Relaxed point defects in MgHgSeS (R3m)

Each is one defect in a periodic cell, named by the atoms that it adds and removes. Nearby atoms may have rearranged, and its site needn't be the most stable one. Unless it was free, the lattice is the bulk crystal's, which may come from another functional.

One interstitial Ne atom (Hg16Mg16NeS16Se16), relaxed in r2SCAN+rVV10 with the lattice free:
65
Lattice="-8.3552 -4.8239 -6.8258 0 -9.6478 6.8258 -8.3552 4.8239 6.8258" pbc="T T T"
Se -8.352 -7.251 -2.635
Se -10.441 -3.634 -2.635
Se -6.268 -3.636 -2.598
Ne -10.441 -6.045 -0.867
Mg -8.32 -7.27 -0.01
Mg -10.441 -3.596 -0.01
Mg -6.246 -3.623 -0.014
S -2.086 -1.221 0.521
S -8.346 -12.082 0.605
S -10.441 -8.503 0.646
S -6.245 -8.468 0.603
S -12.57 -4.816 0.646
S -8.312 -4.816 0.646
S -4.165 -4.841 0.605
S -14.621 -1.212 0.605
S -10.441 -1.2 0.603
S -6.261 -1.212 0.605
Hg -2.086 -1.221 3.035
Hg -8.351 -12.074 3.158
Hg -10.441 -8.467 3.194
Hg -6.264 -8.457 3.159
Hg -12.538 -4.835 3.194
Hg -8.344 -4.835 3.194
Hg -4.175 -4.841 3.158
Hg -14.617 -1.221 3.158
Hg -10.441 -1.222 3.159
Hg -6.265 -1.221 3.158
Se -12.541 -9.667 4.224
Se -8.341 -9.667 4.224
Se -4.173 -9.664 4.201
Se -14.628 -6.053 4.224
Se -6.254 -6.053 4.224
Se -10.441 -6.045 4.227
Se -2.086 -6.04 4.228
Se -12.528 -2.415 4.224
Se -8.354 -2.415 4.224
Se -4.174 -2.427 4.191
Se -10.441 1.193 4.201
Se -6.258 1.188 4.228
Mg -12.537 -9.657 6.8
Mg -8.345 -9.657 6.8
Mg -4.189 -9.655 6.774
Mg -14.616 -6.055 6.8
Mg -6.266 -6.055 6.8
Mg -2.086 -6.065 6.811
Mg -10.441 -6.045 6.806
Mg -12.521 -2.425 6.8
Mg -8.361 -2.425 6.8
Mg -4.207 -2.446 6.816
Mg -10.441 1.174 6.774
Mg -6.28 1.2 6.811
S -12.529 -7.251 7.433
S -8.353 -7.251 7.433
S -4.181 -7.258 7.431
S -10.441 -3.634 7.433
S -6.282 -3.644 7.429
S -8.362 -0.018 7.431
Hg -12.544 -7.259 9.987
Hg -8.338 -7.259 9.987
Hg -4.176 -7.25 9.984
Hg -10.441 -3.617 9.987
Hg -6.263 -3.633 9.984
Hg -8.352 -0.017 9.984
Se -8.354 -4.84 11.026
Mg -8.338 -4.831 13.599
